Relaxed surfaces of Rb2Mg3Mo6O16 (P63/mmc)

Miller indices refer to the conventional cell with roughly a = 5.8 Å, c = 24.1 Å. A slab's termination, or an adsorbate's site, needn't be the most stable one. Unless it was free, the lattice is the bulk crystal's, which may come from another functional.

A (10-12) slab (18 Mg, 36 Mo, 96 O and 12 Rb atoms), relaxed in r2SCAN with the first 80 atoms held:
162
Lattice="5.8042 0 0 0 26.0814 0 0 0 31.6925" pbc="T T F"
Mg 0 22.744 12.439
O 1.326 12.12 12.462
O 4.478 12.12 12.462
O 2.902 1.366 12.588
O 0 14.407 12.588
O 2.902 14.611 12.609
O 0 1.525 12.719
Mo 1.272 0.1 13.079
Mo 4.532 0.1 13.079
Mo 2.902 7.491 13.107
Mg 2.902 11.211 13.069
O 0 24.545 13.191
O 2.902 24.865 13.169
Mo 0 12.778 13.947
O 0 21.485 13.885
O 2.902 21.805 13.863
Mg 0 9.058 13.985
Mo 1.63 20.169 13.975
Mo 4.174 20.169 13.975
O 2.902 18.744 14.336
O 0 5.658 14.445
O 2.902 5.862 14.466
O 0 18.903 14.466
O 1.576 8.149 14.592
O 4.228 8.149 14.592
Mg 2.902 23.606 14.615
O 0 10.859 14.738
O 1.4 0.59 14.956
O 4.405 0.59 14.956
O 2.902 11.067 14.981
O 1.4 13.608 15.01
O 4.405 13.608 15.01
Rb 0 2.968 15.073
Rb 2.902 16.009 15.073
Mo 0 25.332 15.112
Mo 1.272 6.403 15.712
Mo 4.532 6.403 15.712
O 1.326 23.813 15.688
O 4.478 23.813 15.688
Mg 2.902 9.166 15.846
Mg 0 22.206 15.846
Mo 1.272 11.929 15.981
Mo 4.532 11.929 15.981
O 1.326 20.6 16.005
O 4.478 20.6 16.005
Rb 2.902 2.322 16.619
Rb 0 15.363 16.619
Mo 0 19.081 16.58
O 1.4 4.723 16.682
O 4.405 4.723 16.682
O 2.902 7.264 16.711
O 1.4 17.741 16.737
O 4.405 17.741 16.737
O 0 7.473 16.955
O 1.576 10.182 17.101
O 4.228 10.182 17.101
Mg 2.902 20.807 17.077
O 2.902 12.469 17.226
O 0 12.674 17.247
O 0 25.51 17.226
O 2.902 25.669 17.357
Mo 0 5.553 17.745
Mg 0 9.274 17.707
Mo 1.63 24.244 17.717
Mo 4.174 24.244 17.717
O 2.902 22.608 17.83
O 0 22.928 17.807
O 2.902 19.547 18.524
O 0 19.868 18.501
Mg 2.902 7.12 18.623
Mo 2.902 10.84 18.586
Mo 1.272 18.231 18.613
Mo 4.532 18.231 18.613
O 0 16.807 18.974
O 2.902 3.72 19.083
O 0 3.924 19.104
O 2.902 16.965 19.104
O 1.326 6.212 19.23
O 4.478 6.212 19.23
Mg 0 21.669 19.253
O 2.902 2.834 7.479
O 0 2.979 7.937
O 2.902 0.297 8.524
Mo 1.546 1.846 8.453
Mo 4.258 1.846 8.453
O 0 0.597 8.57
Rb 2.902 5.222 9.183
Mg 2.902 10.967 9.48
Mo 2.902 14.736 9.488
O 2.902 7.759 9.742
O 2.902 12.823 9.993
O 1.399 10.109 10.085
O 4.405 10.109 10.085
O 1.43 2.522 10.222
O 4.374 2.522 10.222
O 0 7.644 10.156
O 1.47 15.615 10.277
O 4.334 15.615 10.277
Rb 0 18.225 10.324
Mo 2.902 1.095 10.415
O 0 13.097 10.372
Mg 0 0.914 10.621
Mo 1.586 8.402 11.036
Mo 4.219 8.402 11.036
Mg 0 11.063 11.081
O 1.527 25.794 11.062
O 4.277 25.794 11.062
Mg 2.902 24.124 11.266
Mo 1.581 13.825 11.374
Mo 4.223 13.825 11.374
O 1.638 22.548 11.448
O 4.166 22.548 11.448
Rb 0 4.495 11.839
Mo 2.902 21.186 12.014
O 1.524 6.692 12.089
O 4.28 6.692 12.089
O 0 9.223 12.102
Rb 2.902 17.308 12.067
O 1.52 19.739 12.061
O 4.284 19.739 12.061
O 2.902 9.415 12.347
O 2.902 8.917 19.346
Rb 2.902 1.023 19.625
O 0 9.108 19.59
O 1.524 11.64 19.604
O 4.28 11.64 19.604
O 1.52 24.674 19.632
O 4.284 24.674 19.632
Mo 2.902 23.227 19.678
Rb 0 13.836 19.853
O 1.638 21.864 20.245
O 4.166 21.864 20.245
Mo 1.581 4.507 20.319
Mo 4.223 4.507 20.319
Mg 2.902 20.288 20.426
Mg 0 7.269 20.612
O 1.527 18.619 20.631
O 4.277 18.619 20.631
Mo 1.586 9.929 20.657
Mo 4.219 9.929 20.657
Mg 0 17.417 21.072
O 0 5.234 21.32
Mo 2.902 17.236 21.277
Rb 0 0.106 21.369
O 1.47 2.716 21.415
O 4.334 2.716 21.415
O 0 10.688 21.537
O 1.43 15.809 21.471
O 4.374 15.809 21.471
O 1.399 8.223 21.608
O 4.405 8.223 21.608
O 2.902 5.509 21.699
O 2.902 10.572 21.951
Mo 2.902 3.595 22.204
Mg 2.902 7.364 22.213
Rb 2.902 13.109 22.51
O 0 17.734 23.122
Mo 1.546 16.486 23.239
Mo 4.258 16.486 23.239
O 2.902 18.035 23.168
O 0 15.352 23.756
O 2.902 15.497 24.213

A (10-12) slab (18 Mg, 36 Mo, 96 O and 12 Rb atoms), relaxed in r2SCAN with the first 80 atoms held:
162
Lattice="5.8042 0 0 0 26.0814 0 0 0 31.6925" pbc="T T F"
Mg 0 22.744 12.439
O 1.326 12.12 12.462
O 4.478 12.12 12.462
O 2.902 1.366 12.588
O 0 14.407 12.588
O 2.902 14.611 12.609
O 0 1.525 12.719
Mo 1.272 0.1 13.079
Mo 4.532 0.1 13.079
Mo 2.902 7.491 13.107
Mg 2.902 11.211 13.069
O 0 24.545 13.191
O 2.902 24.865 13.169
Mo 0 12.778 13.947
O 0 21.485 13.885
O 2.902 21.805 13.863
Mg 0 9.058 13.985
Mo 1.63 20.169 13.975
Mo 4.174 20.169 13.975
O 2.902 18.744 14.336
O 0 5.658 14.445
O 2.902 5.862 14.466
O 0 18.903 14.466
O 1.576 8.149 14.592
O 4.228 8.149 14.592
Mg 2.902 23.606 14.615
O 0 10.859 14.738
O 1.4 0.59 14.956
O 4.405 0.59 14.956
O 2.902 11.067 14.981
O 1.4 13.608 15.01
O 4.405 13.608 15.01
Rb 0 2.968 15.073
Rb 2.902 16.009 15.073
Mo 0 25.332 15.112
Mo 1.272 6.403 15.712
Mo 4.532 6.403 15.712
O 1.326 23.813 15.688
O 4.478 23.813 15.688
Mg 2.902 9.166 15.846
Mg 0 22.206 15.846
Mo 1.272 11.929 15.981
Mo 4.532 11.929 15.981
O 1.326 20.6 16.005
O 4.478 20.6 16.005
Rb 2.902 2.322 16.619
Rb 0 15.363 16.619
Mo 0 19.081 16.58
O 1.4 4.723 16.682
O 4.405 4.723 16.682
O 2.902 7.264 16.711
O 1.4 17.741 16.737
O 4.405 17.741 16.737
O 0 7.473 16.955
O 1.576 10.182 17.101
O 4.228 10.182 17.101
Mg 2.902 20.807 17.077
O 2.902 12.469 17.226
O 0 12.674 17.247
O 0 25.51 17.226
O 2.902 25.669 17.357
Mo 0 5.553 17.745
Mg 0 9.274 17.707
Mo 1.63 24.244 17.717
Mo 4.174 24.244 17.717
O 2.902 22.608 17.83
O 0 22.928 17.807
O 2.902 19.547 18.524
O 0 19.868 18.501
Mg 2.902 7.12 18.623
Mo 2.902 10.84 18.586
Mo 1.272 18.231 18.613
Mo 4.532 18.231 18.613
O 0 16.807 18.974
O 2.902 3.72 19.083
O 0 3.924 19.104
O 2.902 16.965 19.104
O 1.326 6.212 19.23
O 4.478 6.212 19.23
Mg 0 21.669 19.253
O 2.902 2.881 7.477
O 0 3.033 7.943
Rb 2.902 5.563 8.082
O 2.902 0.333 8.511
Mo 1.549 1.883 8.463
Mo 4.255 1.883 8.463
O 0 0.635 8.557
Mg 2.902 11.009 9.493
Mo 2.902 14.759 9.487
O 2.902 7.605 9.705
O 0 7.644 9.997
O 2.902 12.84 9.989
O 1.402 10.108 10.066
O 4.402 10.108 10.066
O 1.422 2.509 10.241
O 4.382 2.509 10.241
O 1.464 15.63 10.28
O 4.34 15.63 10.28
Rb 0 18.215 10.325
Mo 2.902 1.101 10.42
O 0 13.089 10.379
Mg 0 0.902 10.614
Mo 1.602 8.4 10.949
Mo 4.202 8.4 10.949
Mg 0 11.057 11.116
O 1.531 25.794 11.056
O 4.274 25.794 11.056
Mg 2.902 24.124 11.267
Mo 1.582 13.836 11.367
Mo 4.222 13.836 11.367
O 1.638 22.549 11.447
O 4.167 22.549 11.447
Rb 0 4.596 11.646
Mo 2.902 21.185 12.014
O 0 9.214 12.071
Rb 2.902 17.308 12.07
O 1.52 19.74 12.061
O 4.284 19.74 12.061
O 1.463 6.789 12.168
O 4.342 6.789 12.168
O 2.902 9.374 12.343
O 2.902 8.957 19.349
O 1.463 11.542 19.524
O 4.342 11.542 19.524
Rb 2.902 1.023 19.622
O 0 9.117 19.621
O 1.52 24.673 19.632
O 4.284 24.673 19.632
Mo 2.902 23.227 19.678
Rb 0 13.735 20.046
O 1.638 21.864 20.246
O 4.167 21.864 20.246
Mo 1.582 4.495 20.326
Mo 4.222 4.495 20.326
Mg 2.902 20.289 20.425
Mg 0 7.275 20.577
O 1.531 18.619 20.637
O 4.274 18.619 20.637
Mo 1.602 9.931 20.743
Mo 4.202 9.931 20.743
Mg 0 17.43 21.078
O 0 5.243 21.313
Mo 2.902 17.23 21.272
Rb 0 0.117 21.368
O 1.464 2.702 21.413
O 4.34 2.702 21.413
O 1.422 15.823 21.451
O 4.382 15.823 21.451
O 1.402 8.224 21.626
O 4.402 8.224 21.626
O 2.902 5.491 21.704
O 0 10.687 21.696
O 2.902 10.726 21.988
Mo 2.902 3.572 22.205
Mg 2.902 7.323 22.199
O 0 17.696 23.136
Mo 1.549 16.449 23.229
Mo 4.255 16.449 23.229
O 2.902 17.999 23.182
Rb 2.902 12.769 23.61
O 0 15.298 23.749
O 2.902 15.451 24.215

A (10-12) slab (30 Mg, 60 Mo, 160 O and 20 Rb atoms), relaxed in r2SCAN with the first 80 atoms held:
270
Lattice="5.8042 0 0 0 26.0814 0 0 0 40.9688" pbc="T T F"
O 1.576 10.182 17.101
O 4.228 10.182 17.101
Mg 2.902 20.807 17.077
O 2.902 12.469 17.226
O 0 12.674 17.247
O 0 25.51 17.226
O 2.902 25.669 17.357
Mo 0 5.553 17.745
Mg 0 9.274 17.707
Mo 1.63 24.244 17.717
Mo 4.174 24.244 17.717
O 2.902 22.608 17.83
O 0 22.928 17.807
O 2.902 19.547 18.524
O 0 19.868 18.501
Mg 2.902 7.12 18.623
Mo 2.902 10.84 18.586
Mo 1.272 18.231 18.613
Mo 4.532 18.231 18.613
O 0 16.807 18.974
O 2.902 3.72 19.083
O 0 3.924 19.104
O 2.902 16.965 19.104
O 1.326 6.212 19.23
O 4.478 6.212 19.23
Mg 0 21.669 19.253
O 2.902 8.921 19.376
O 0 9.13 19.619
O 1.503 11.671 19.649
O 4.302 11.671 19.649
O 1.503 24.734 19.594
O 4.302 24.734 19.594
Rb 2.902 1.031 19.711
Rb 0 14.071 19.711
Mo 2.902 23.394 19.75
O 1.576 21.876 20.326
O 4.228 21.876 20.326
Mo 1.63 4.465 20.35
Mo 4.174 4.465 20.35
Mg 0 7.228 20.484
Mg 2.902 20.269 20.484
Mo 1.63 9.991 20.619
Mo 4.174 9.991 20.619
O 1.576 18.662 20.643
O 4.228 18.662 20.643
Mo 2.902 17.143 21.218
Rb 0 0.385 21.257
O 1.503 2.786 21.32
O 4.302 2.786 21.32
O 0 5.326 21.349
Rb 2.902 13.426 21.257
O 1.503 15.803 21.375
O 4.302 15.803 21.375
O 2.902 5.535 21.593
O 1.326 8.245 21.739
O 4.478 8.245 21.739
Mg 0 18.869 21.716
O 0 10.532 21.864
O 2.902 10.736 21.885
O 2.902 23.573 21.864
O 0 23.731 21.995
Mg 2.902 7.336 22.345
Mo 2.902 3.616 22.383
O 2.902 20.99 22.445
Mo 1.272 22.306 22.355
Mo 4.532 22.306 22.355
O 0 20.67 22.468
O 2.902 17.93 23.139
Mo 0 8.903 23.224
O 0 17.61 23.162
Mg 0 5.183 23.262
Mo 1.63 16.294 23.252
Mo 4.174 16.294 23.252
O 2.902 14.869 23.612
O 0 1.783 23.722
O 2.902 1.987 23.742
O 0 15.028 23.742
O 1.576 4.274 23.868
O 4.228 4.274 23.868
Mg 2.902 19.731 23.891
O 2.902 3.05 7.63
Rb 2.902 5.746 7.8
O 0 3.159 8.1
O 2.902 0.404 8.462
O 0 0.705 8.519
Mo 1.556 1.958 8.534
Mo 4.248 1.958 8.534
Mg 2.902 11.04 9.514
Mo 2.902 14.792 9.487
O 2.902 7.536 9.722
O 0 7.627 9.975
O 1.406 10.1 10.045
O 4.398 10.1 10.045
O 2.902 12.872 9.996
O 1.44 2.459 10.333
O 4.364 2.459 10.333
O 1.463 15.664 10.271
O 4.341 15.664 10.271
Rb 0 18.225 10.309
Mo 2.902 1.035 10.433
O 0 13.125 10.377
Mg 0 0.682 10.559
Mo 1.611 8.397 10.935
Mo 4.193 8.397 10.935
Rb 0 4.847 11.005
O 1.558 25.669 11.017
O 4.246 25.669 11.017
Mg 0 11.078 11.089
Mg 2.902 24.073 11.199
Mo 1.583 13.874 11.371
Mo 4.221 13.874 11.371
O 1.647 22.507 11.386
O 4.157 22.507 11.386
O 0 9.23 12.04
Mo 2.902 21.172 12.031
Rb 2.902 17.319 12.078
O 1.523 19.73 12.059
O 4.282 19.73 12.059
O 1.446 6.815 12.201
O 4.358 6.815 12.201
O 2.902 9.36 12.331
Mg 0 22.705 12.302
O 1.348 12.157 12.433
O 4.457 12.157 12.433
O 0 1.338 12.507
O 2.902 1.229 12.593
O 0 14.444 12.612
O 2.902 14.66 12.606
Mg 2.902 11.172 13.048
Mo 2.902 7.479 13.136
Mo 1.307 26.068 13.105
Mo 4.497 26.068 13.105
O 0 24.456 13.243
O 2.902 24.774 13.16
Mg 0 9.03 13.934
O 0 21.475 13.857
O 2.902 21.794 13.923
Mo 0 12.777 13.958
Mo 1.617 20.154 13.968
Mo 4.187 20.154 13.968
O 2.902 18.738 14.33
O 0 5.767 14.431
O 2.902 5.904 14.458
O 0 18.88 14.45
Rb 0 3.132 14.595
O 1.582 8.199 14.635
O 4.222 8.199 14.635
O 0 10.857 14.725
Mg 2.902 23.577 14.652
O 1.387 0.616 14.907
O 4.417 0.616 14.907
O 2.902 11.088 14.971
O 1.394 13.604 15.011
O 4.41 13.604 15.011
Rb 2.902 15.991 15.118
Mo 0 25.315 15.12
Mo 1.267 6.437 15.727
Mo 4.537 6.437 15.727
O 1.327 23.811 15.7
O 4.477 23.811 15.7
Mg 0 22.202 15.827
Mg 2.902 9.173 15.854
Mo 1.273 11.919 15.983
Mo 4.531 11.919 15.983
O 1.324 20.594 15.999
O 4.481 20.594 15.999
Rb 2.902 2.373 16.563
O 1.386 4.733 16.647
O 4.419 4.733 16.647
Rb 0 15.357 16.632
Mo 0 19.077 16.579
O 2.902 7.276 16.727
O 1.399 17.738 16.738
O 4.405 17.738 16.738
O 0 7.478 16.99
O 0 6.978 23.978
O 2.902 7.18 24.242
O 1.399 22.8 24.23
O 4.405 22.8 24.23
O 1.386 9.724 24.321
O 4.419 9.724 24.321
Rb 0 25.18 24.336
Rb 2.902 12.083 24.406
Mo 0 21.46 24.39
Mo 1.273 2.538 24.986
Mo 4.531 2.538 24.986
O 1.324 19.944 24.97
O 4.481 19.944 24.97
Mg 2.902 5.284 25.115
Mg 0 18.335 25.141
Mo 1.267 8.019 25.241
Mo 4.537 8.019 25.241
O 1.327 16.726 25.269
O 4.477 16.726 25.269
Mo 0 15.223 25.849
Rb 2.902 24.547 25.851
O 1.394 0.852 25.958
O 4.41 0.852 25.958
O 2.902 3.368 25.998
O 1.387 13.841 26.062
O 4.417 13.841 26.062
O 0 3.6 26.243
O 1.582 6.257 26.334
O 4.222 6.257 26.334
Mg 2.902 16.961 26.317
Rb 0 11.324 26.374
O 2.902 8.552 26.51
O 0 8.689 26.537
O 0 21.657 26.518
O 2.902 21.8 26.639
Mo 0 1.68 27.011
Mg 0 5.427 27.035
O 2.902 18.744 27.045
Mo 1.617 20.384 27.001
Mo 4.187 20.384 27.001
O 0 19.063 27.112
O 0 16.081 27.726
Mo 2.902 6.977 27.833
O 2.902 15.764 27.809
Mg 2.902 3.285 27.921
Mo 1.307 14.47 27.864
Mo 4.497 14.47 27.864
O 0 0.012 28.357
O 2.902 13.227 28.376
O 2.902 25.878 28.363
O 1.348 2.3 28.536
O 4.457 2.3 28.536
O 0 13.118 28.462
O 2.902 5.096 28.638
Mg 0 17.833 28.667
O 1.446 7.641 28.767
O 4.358 7.641 28.767
O 0 5.226 28.929
Mo 2.902 19.366 28.938
O 1.523 20.808 28.91
O 4.282 20.808 28.91
Rb 2.902 23.219 28.891
Mo 1.583 0.583 29.598
Mo 4.221 0.583 29.598
O 1.647 18.03 29.583
O 4.157 18.03 29.583
Mg 2.902 16.465 29.77
Mg 0 3.378 29.879
Mo 1.611 6.06 30.034
Mo 4.193 6.06 30.034
Rb 0 9.61 29.964
O 1.558 14.869 29.952
O 4.246 14.869 29.952
Mg 0 13.775 30.41
Mo 2.902 13.421 30.535
O 0 1.331 30.592
O 1.44 11.997 30.636
O 4.364 11.997 30.636
Rb 0 22.313 30.66
O 1.463 24.874 30.698
O 4.341 24.874 30.698
O 1.406 4.356 30.924
O 4.398 4.356 30.924
O 2.902 1.584 30.973
O 0 6.829 30.994
O 2.902 6.92 31.247
Mg 2.902 3.416 31.455
Mo 2.902 25.746 31.482
Mo 1.556 12.498 32.435
Mo 4.248 12.498 32.435
O 0 13.752 32.449
O 2.902 14.052 32.506
O 0 11.298 32.869
Rb 2.902 8.71 33.169
O 2.902 11.406 33.339

A (10-11) slab (18 Mg, 36 Mo, 96 O and 12 Rb atoms), relaxed in r2SCAN with the first 62 atoms held:
162
Lattice="5.8042 0 0 2.9021 24.5854 0 0 0 30.5751" pbc="T T F"
Mg 2.902 12.236 12.217
O 1.576 0.52 12.412
O 4.228 0.52 12.412
Rb 5.804 5.204 12.46
Mo 5.804 13.94 12.784
Mg 5.804 23.558 12.87
Mo 2.902 8.59 12.956
Rb 2.902 17.326 13.28
O 4.478 22.01 13.329
O 7.13 22.01 13.329
Mg 5.804 10.294 13.523
O 2.902 2.477 13.602
O 5.804 2.657 13.701
O 4.405 14.956 13.672
O 7.204 14.956 13.672
O 5.804 12.204 13.922
O 2.902 12.456 14.122
Mo 5.804 20.627 14.181
Mo 1.272 1.326 14.323
Mo 4.532 1.326 14.323
O 1.576 9.516 14.291
O 4.228 9.516 14.291
Mg 2.902 22.415 14.343
O 5.804 7.042 14.617
O 2.902 7.246 14.599
O 4.405 19.34 14.587
O 7.204 19.34 14.587
O 2.902 0.051 14.66
O 2.902 24.326 14.743
Mo 4.532 13.49 14.941
Mo 7.076 13.49 14.941
Rb 5.804 16.983 14.921
Mg 2.902 10.751 15.331
Rb 5.804 4.519 15.741
Mo 1.272 8.013 15.72
Mo 4.532 8.013 15.72
O 5.804 21.762 15.919
O 5.804 14.461 16.045
O 2.902 21.452 16.001
O 1.4 2.162 16.074
O 4.405 2.162 16.074
O 2.902 14.256 16.063
Mo 4.532 20.176 16.338
Mo 7.076 20.176 16.338
Mg 5.804 23.672 16.318
O 1.576 11.986 16.371
O 4.228 11.986 16.371
Mo 5.804 0.876 16.48
O 2.902 9.047 16.539
O 5.804 9.298 16.739
O 1.4 6.546 16.989
O 4.405 6.546 16.989
O 5.804 18.845 16.96
Mg 5.804 11.208 17.138
O 2.902 19.025 17.059
O 4.228 24.078 17.332
O 7.38 24.078 17.332
Rb 2.902 4.177 17.381
Mo 2.902 12.913 17.705
Mg 2.902 22.53 17.791
Mo 5.804 7.562 17.877
Rb 5.804 16.298 18.201
O 5.804 2.025 7.951
Rb 5.804 18.474 8.163
Mg 2.902 24.498 8.158
O 2.902 3.014 8.36
O 4.163 23.027 8.428
O 7.445 23.027 8.428
Mo 5.804 9.469 8.731
Mg 2.902 11.697 8.669
O 4.399 16.067 8.866
O 7.209 16.067 8.866
O 2.902 13.544 9.002
O 1.352 10.76 9.193
O 4.453 10.76 9.193
O 5.804 13.638 9.222
Mo 2.902 21.789 9.329
Mg 5.804 23.333 9.324
Mo 1.5 2.184 9.456
Mo 4.304 2.184 9.456
O 2.902 8.264 9.516
O 4.289 20.406 9.611
O 7.319 20.406 9.611
O 2.902 0.702 9.738
O 5.804 7.898 9.759
O 5.804 0.823 9.926
Rb 2.902 5.615 9.86
Mo 4.234 14.727 9.933
Mo 7.374 14.727 9.933
Rb 2.902 18.024 10.066
Mg 5.804 11.974 10.395
Mo 1.602 9.043 10.768
Mo 4.202 9.043 10.768
O 1.532 3.287 10.961
O 4.272 3.287 10.961
O 5.804 22.451 11.066
O 2.902 22.747 11.068
O 5.804 15.325 11.182
O 2.902 15.485 11.171
Mo 4.19 21.169 11.42
Mo 7.418 21.169 11.42
Mo 2.902 1.875 11.537
O 4.464 13.061 11.456
O 7.144 13.061 11.456
O 5.804 10.121 11.592
Mg 2.902 24.577 11.583
O 2.902 10.331 11.775
O 1.547 7.571 11.986
O 4.257 7.571 11.986
O 2.902 19.847 12.033
O 5.804 20.024 12.116
O 4.248 20.98 18.239
O 7.36 20.98 18.239
O 5.804 1.48 18.497
Mg 2.902 9.186 18.453
O 2.902 1.626 18.561
O 4.262 13.911 18.682
O 7.346 13.911 18.682
O 2.902 11.146 18.854
O 5.804 11.36 19.07
Mo 2.902 19.622 19.082
O 1.33 8.429 19.207
O 4.474 8.429 19.207
Mo 1.624 0.336 19.253
Mo 4.18 0.336 19.253
Mg 5.804 21.427 19.281
O 2.902 6.013 19.484
O 5.804 6.165 19.47
O 4.229 18.148 19.554
O 7.38 18.148 19.554
O 2.902 23.61 19.598
O 5.804 23.302 19.696
Mo 1.605 12.425 19.88
Mo 4.2 12.425 19.88
Mg 5.804 9.485 20.277
Rb 2.902 3.437 20.574
Mo 1.568 6.733 20.739
Mo 4.236 6.733 20.739
O 5.804 13.548 20.905
Rb 2.902 15.832 20.948
O 2.902 20.755 20.866
O 1.523 1.14 20.97
O 4.281 1.14 20.97
O 5.804 20.449 20.959
O 2.902 13.175 21.145
Mo 4.275 19.167 21.089
Mo 7.333 19.167 21.089
O 5.804 7.835 21.449
Mg 2.902 22.712 21.366
O 1.357 10.708 21.473
O 4.447 10.708 21.473
Mo 5.804 24.213 21.463
O 2.902 7.92 21.667
O 5.804 18.087 21.712
O 1.396 5.395 21.792
O 4.408 5.395 21.792
Mo 5.804 11.982 21.932
Mg 2.902 9.758 22.009
O 2.902 18.373 22.21
O 4.448 23.349 22.282
O 7.16 23.349 22.282
Rb 5.804 2.773 22.553
